Relaxed structures from a DFT study of the W adatom on bcc W(111)

They can include metastable forms and reference structures, such as a clean host or a free molecule. Learned potentials proposed many of the starting structures, and made any amorphous part.

A slab (W100), relaxed in r2SCAN with the first 45 atoms held:
100
Lattice="13.4449 0 0 6.7224 11.6436 0 0 0 24" pbc="T T F"
W 2.241 1.294 6.5
W 6.722 1.294 6.5
W 11.204 1.294 6.5
W 4.482 5.175 6.5
W 8.963 5.175 6.5
W 13.445 5.175 6.5
W 6.722 9.056 6.5
W 11.204 9.056 6.5
W 15.686 9.056 6.5
W 0 0 7.415
W 4.482 0 7.415
W 8.963 0 7.415
W 2.241 3.881 7.415
W 6.722 3.881 7.415
W 11.204 3.881 7.415
W 4.482 7.762 7.415
W 8.963 7.762 7.415
W 13.445 7.762 7.415
W 4.482 2.587 8.33
W 8.963 2.587 8.33
W 13.445 2.587 8.33
W 6.722 6.469 8.33
W 11.204 6.469 8.33
W 15.686 6.469 8.33
W 8.963 10.35 8.33
W 13.445 10.35 8.33
W 17.927 10.35 8.33
W 2.241 1.294 9.244
W 6.722 1.294 9.244
W 11.204 1.294 9.244
W 4.482 5.175 9.244
W 8.963 5.175 9.244
W 13.445 5.175 9.244
W 6.722 9.056 9.244
W 11.204 9.056 9.244
W 15.686 9.056 9.244
W 0 0 10.159
W 4.482 0 10.159
W 8.963 0 10.159
W 2.241 3.881 10.159
W 6.722 3.881 10.159
W 11.204 3.881 10.159
W 4.482 7.762 10.159
W 8.963 7.762 10.159
W 13.445 7.762 10.159
W 4.482 2.587 11.044
W 8.961 2.587 11.093
W 13.447 2.587 11.093
W 6.721 6.467 11.093
W 11.204 6.469 11.096
W 15.687 6.467 11.093
W 17.927 10.35 11.088
W 8.964 10.352 11.093
W 13.444 10.352 11.093
W 2.235 1.29 12.01
W 6.729 1.29 12.01
W 11.204 1.296 12.021
W 4.482 5.182 12.01
W 8.968 5.178 12.024
W 13.44 5.178 12.024
W 6.724 9.055 12.021
W 11.204 9.051 12.024
W 15.684 9.055 12.021
W 0.006 0.004 12.916
W 4.482 0.005 12.925
W 8.957 0.003 12.916
W 2.245 3.879 12.925
W 6.718 3.879 12.925
W 11.204 3.876 12.913
W 4.482 7.755 12.916
W 8.959 7.765 12.913
W 13.45 7.765 12.913
W 4.482 2.587 13.785
W 11.204 6.469 13.948
W 17.927 10.35 13.945
W 8.962 2.598 13.951
W 13.446 2.598 13.951
W 6.731 6.463 13.951
W 15.677 6.463 13.951
W 8.973 10.346 13.951
W 13.436 10.346 13.951
W 2.232 1.288 14.7
W 6.731 1.289 14.7
W 11.204 1.288 14.663
W 4.482 5.185 14.7
W 8.966 5.177 14.678
W 13.442 5.177 14.678
W 6.717 9.059 14.663
W 11.204 9.052 14.678
W 15.691 9.059 14.663
W 11.204 3.856 15.397
W 8.941 7.775 15.397
W 13.467 7.775 15.397
W 17.926 7.778 15.411
W 15.699 11.636 15.411
W 20.154 11.636 15.411
W 6.729 3.885 15.464
W 15.68 3.885 15.464
W 11.204 11.636 15.464
W 4.481 2.587 16.226

A slab (W100), relaxed in r2SCAN with the first 45 atoms held:
100
Lattice="13.4449 0 0 6.7224 11.6436 0 0 0 24" pbc="T T F"
W 2.241 1.294 6.5
W 6.722 1.294 6.5
W 11.204 1.294 6.5
W 4.482 5.175 6.5
W 8.963 5.175 6.5
W 13.445 5.175 6.5
W 6.722 9.056 6.5
W 11.204 9.056 6.5
W 15.686 9.056 6.5
W 0 0 7.415
W 4.482 0 7.415
W 8.963 0 7.415
W 2.241 3.881 7.415
W 6.722 3.881 7.415
W 11.204 3.881 7.415
W 4.482 7.762 7.415
W 8.963 7.762 7.415
W 13.445 7.762 7.415
W 4.482 2.587 8.33
W 8.963 2.587 8.33
W 13.445 2.587 8.33
W 6.722 6.469 8.33
W 11.204 6.469 8.33
W 15.686 6.469 8.33
W 8.963 10.35 8.33
W 13.445 10.35 8.33
W 17.927 10.35 8.33
W 2.241 1.294 9.244
W 6.722 1.294 9.244
W 11.204 1.294 9.244
W 4.482 5.175 9.244
W 8.963 5.175 9.244
W 13.445 5.175 9.244
W 6.722 9.056 9.244
W 11.204 9.056 9.244
W 15.686 9.056 9.244
W 0 0 10.159
W 4.482 0 10.159
W 8.963 0 10.159
W 2.241 3.881 10.159
W 6.722 3.881 10.159
W 11.204 3.881 10.159
W 4.482 7.762 10.159
W 8.963 7.762 10.159
W 13.445 7.762 10.159
W 4.479 2.585 11.036
W 6.723 6.472 11.036
W 8.959 2.59 11.094
W 13.445 2.589 11.091
W 11.2 6.466 11.098
W 15.694 6.464 11.102
W 17.925 10.349 11.091
W 8.961 10.351 11.094
W 13.445 10.355 11.098
W 2.23 1.292 12.001
W 6.721 1.291 12.011
W 11.202 1.295 12.018
W 4.492 5.169 11.994
W 8.965 5.177 12.011
W 13.445 5.181 12.03
W 6.718 9.066 12.001
W 11.21 9.053 12.029
W 15.68 9.053 12.03
W 4.463 0 12.923
W 8.962 0.007 12.923
W 2.243 3.877 12.931
W 11.197 3.878 12.923
W 4.486 7.763 12.93
W 8.954 7.779 12.923
W 13.452 7.758 12.927
W 6.725 11.642 12.926
W 6.761 3.859 12.966
W 4.491 2.595 13.736
W 6.72 6.457 13.736
W 8.953 2.593 13.887
W 13.431 2.591 13.936
W 11.193 6.467 13.929
W 15.704 6.458 13.949
W 8.964 10.35 13.931
W 13.44 10.36 13.929
W 17.916 10.36 13.936
W 2.242 1.295 14.699
W 6.692 1.279 14.696
W 11.199 1.296 14.672
W 4.485 5.173 14.742
W 8.961 5.208 14.696
W 13.447 5.175 14.678
W 6.721 9.054 14.699
W 11.211 9.052 14.678
W 15.687 9.054 14.678
W 8.971 0.021 15.412
W 13.426 0.011 15.427
W 11.189 3.863 15.412
W 13.464 7.751 15.409
W 4.448 0.044 15.466
W 2.263 3.84 15.475
W 4.528 7.764 15.475
W 8.908 7.769 15.466
W 4.591 2.65 16.139
W 6.723 6.342 16.139

A slab (W136), relaxed in r2SCAN with the first 81 atoms held:
136
Lattice="13.4449 0 0 6.7224 11.6436 0 0 0 28" pbc="T T F"
W 4.482 2.587 6.5
W 8.963 2.587 6.5
W 13.445 2.587 6.5
W 6.722 6.469 6.5
W 11.204 6.469 6.5
W 15.686 6.469 6.5
W 8.963 10.35 6.5
W 13.445 10.35 6.5
W 17.927 10.35 6.5
W 2.241 1.294 7.415
W 6.722 1.294 7.415
W 11.204 1.294 7.415
W 4.482 5.175 7.415
W 8.963 5.175 7.415
W 13.445 5.175 7.415
W 6.722 9.056 7.415
W 11.204 9.056 7.415
W 15.686 9.056 7.415
W 0 0 8.33
W 4.482 0 8.33
W 8.963 0 8.33
W 2.241 3.881 8.33
W 6.722 3.881 8.33
W 11.204 3.881 8.33
W 4.482 7.762 8.33
W 8.963 7.762 8.33
W 13.445 7.762 8.33
W 4.482 2.587 9.244
W 8.963 2.587 9.244
W 13.445 2.587 9.244
W 6.722 6.469 9.244
W 11.204 6.469 9.244
W 15.686 6.469 9.244
W 8.963 10.35 9.244
W 13.445 10.35 9.244
W 17.927 10.35 9.244
W 2.241 1.294 10.159
W 6.722 1.294 10.159
W 11.204 1.294 10.159
W 4.482 5.175 10.159
W 8.963 5.175 10.159
W 13.445 5.175 10.159
W 6.722 9.056 10.159
W 11.204 9.056 10.159
W 15.686 9.056 10.159
W 0 0 11.074
W 4.482 0 11.074
W 8.963 0 11.074
W 2.241 3.881 11.074
W 6.722 3.881 11.074
W 11.204 3.881 11.074
W 4.482 7.762 11.074
W 8.963 7.762 11.074
W 13.445 7.762 11.074
W 4.482 2.587 11.989
W 8.963 2.587 11.989
W 13.445 2.587 11.989
W 6.722 6.469 11.989
W 11.204 6.469 11.989
W 15.686 6.469 11.989
W 8.963 10.35 11.989
W 13.445 10.35 11.989
W 17.927 10.35 11.989
W 2.241 1.294 12.904
W 6.722 1.294 12.904
W 11.204 1.294 12.904
W 4.482 5.175 12.904
W 8.963 5.175 12.904
W 13.445 5.175 12.904
W 6.722 9.056 12.904
W 11.204 9.056 12.904
W 15.686 9.056 12.904
W 0 0 13.819
W 4.482 0 13.819
W 8.963 0 13.819
W 2.241 3.881 13.819
W 6.722 3.881 13.819
W 11.204 3.881 13.819
W 4.482 7.762 13.819
W 8.963 7.762 13.819
W 13.445 7.762 13.819
W 4.481 2.586 14.742
W 8.963 2.587 14.745
W 13.445 2.586 14.742
W 6.724 6.47 14.742
W 11.203 6.47 14.742
W 15.686 6.469 14.738
W 8.963 10.35 14.697
W 13.443 10.35 14.742
W 17.928 10.35 14.742
W 2.241 1.3 15.659
W 6.727 1.297 15.672
W 11.199 1.297 15.672
W 4.483 5.174 15.668
W 8.963 5.169 15.672
W 13.443 5.174 15.668
W 6.717 9.053 15.659
W 11.209 9.053 15.659
W 15.686 9.058 15.668
W 2.241 3.875 16.564
W 6.716 3.885 16.561
W 11.21 3.885 16.561
W 4.487 7.765 16.564
W 8.963 7.767 16.57
W 13.44 7.766 16.564
W 6.727 11.641 16.57
W 11.2 11.641 16.57
W 15.686 11.637 16.561
W 8.963 10.35 17.438
W 4.489 2.581 17.587
W 8.963 2.587 17.579
W 13.437 2.581 17.587
W 6.732 6.465 17.587
W 11.195 6.465 17.587
W 15.686 6.469 17.578
W 13.443 10.36 17.587
W 17.928 10.36 17.587
W 2.241 1.309 18.349
W 6.727 1.296 18.326
W 11.2 1.296 18.326
W 4.476 5.178 18.312
W 8.963 5.17 18.326
W 13.45 5.178 18.313
W 6.709 9.048 18.349
W 11.217 9.048 18.35
W 15.686 9.05 18.313
W 0.001 -0.001 19.119
W 4.481 0 19.119
W 6.698 3.895 19.054
W 11.229 3.895 19.054
W 15.686 3.897 19.068
W 8.963 7.763 19.119
W 13.459 7.754 19.068
W 17.913 7.754 19.068
W 15.686 11.615 19.054
W 8.963 10.35 19.878

A slab (W136), relaxed in r2SCAN with the first 81 atoms held:
136
Lattice="13.4449 0 0 6.7224 11.6436 0 0 0 28" pbc="T T F"
W 4.482 2.587 6.5
W 8.963 2.587 6.5
W 13.445 2.587 6.5
W 6.722 6.469 6.5
W 11.204 6.469 6.5
W 15.686 6.469 6.5
W 8.963 10.35 6.5
W 13.445 10.35 6.5
W 17.927 10.35 6.5
W 2.241 1.294 7.415
W 6.722 1.294 7.415
W 11.204 1.294 7.415
W 4.482 5.175 7.415
W 8.963 5.175 7.415
W 13.445 5.175 7.415
W 6.722 9.056 7.415
W 11.204 9.056 7.415
W 15.686 9.056 7.415
W 0 0 8.33
W 4.482 0 8.33
W 8.963 0 8.33
W 2.241 3.881 8.33
W 6.722 3.881 8.33
W 11.204 3.881 8.33
W 4.482 7.762 8.33
W 8.963 7.762 8.33
W 13.445 7.762 8.33
W 4.482 2.587 9.244
W 8.963 2.587 9.244
W 13.445 2.587 9.244
W 6.722 6.469 9.244
W 11.204 6.469 9.244
W 15.686 6.469 9.244
W 8.963 10.35 9.244
W 13.445 10.35 9.244
W 17.927 10.35 9.244
W 2.241 1.294 10.159
W 6.722 1.294 10.159
W 11.204 1.294 10.159
W 4.482 5.175 10.159
W 8.963 5.175 10.159
W 13.445 5.175 10.159
W 6.722 9.056 10.159
W 11.204 9.056 10.159
W 15.686 9.056 10.159
W 0 0 11.074
W 4.482 0 11.074
W 8.963 0 11.074
W 2.241 3.881 11.074
W 6.722 3.881 11.074
W 11.204 3.881 11.074
W 4.482 7.762 11.074
W 8.963 7.762 11.074
W 13.445 7.762 11.074
W 4.482 2.587 11.989
W 8.963 2.587 11.989
W 13.445 2.587 11.989
W 6.722 6.469 11.989
W 11.204 6.469 11.989
W 15.686 6.469 11.989
W 8.963 10.35 11.989
W 13.445 10.35 11.989
W 17.927 10.35 11.989
W 2.241 1.294 12.904
W 6.722 1.294 12.904
W 11.204 1.294 12.904
W 4.482 5.175 12.904
W 8.963 5.175 12.904
W 13.445 5.175 12.904
W 6.722 9.056 12.904
W 11.204 9.056 12.904
W 15.686 9.056 12.904
W 0 0 13.819
W 4.482 0 13.819
W 8.963 0 13.819
W 2.241 3.881 13.819
W 6.722 3.881 13.819
W 11.204 3.881 13.819
W 4.482 7.762 13.819
W 8.963 7.762 13.819
W 13.445 7.762 13.819
W 4.484 2.586 14.688
W 8.963 2.586 14.745
W 13.442 2.586 14.688
W 6.719 6.467 14.747
W 11.207 6.467 14.747
W 15.686 6.469 14.743
W 13.444 10.35 14.741
W 17.927 10.35 14.741
W 8.963 10.357 14.751
W 2.241 1.305 15.644
W 6.728 1.287 15.65
W 11.199 1.287 15.65
W 4.486 5.176 15.661
W 8.963 5.183 15.678
W 13.441 5.176 15.661
W 6.728 9.053 15.677
W 11.198 9.053 15.677
W 15.686 9.055 15.663
W 4.484 0.003 16.576
W 8.963 0.004 16.573
W 13.442 0.003 16.576
W 6.732 3.865 16.569
W 11.195 3.865 16.569
W 15.686 3.913 16.594
W 8.963 7.772 16.574
W 13.451 7.761 16.57
W 17.92 7.761 16.57
W 4.47 2.593 17.389
W 13.457 2.593 17.389
W 15.686 6.451 17.527
W 8.963 2.594 17.567
W 6.715 6.46 17.564
W 11.211 6.46 17.564
W 13.447 10.337 17.571
W 17.925 10.337 17.571
W 8.963 10.375 17.587
W 6.727 1.292 18.349
W 11.199 1.292 18.349
W 4.509 5.167 18.345
W 8.963 5.185 18.329
W 13.417 5.167 18.345
W 6.723 9.058 18.327
W 11.203 9.058 18.327
W 15.686 9.053 18.319
W 2.241 1.292 18.398
W 4.508 0.052 19.133
W 13.418 0.052 19.133
W 6.692 3.823 19.124
W 11.234 3.823 19.124
W 8.963 7.785 19.064
W 13.471 7.763 19.069
W 17.901 7.763 19.069
W 15.686 11.62 19.085
W 4.38 2.647 19.794
W 13.547 2.646 19.795
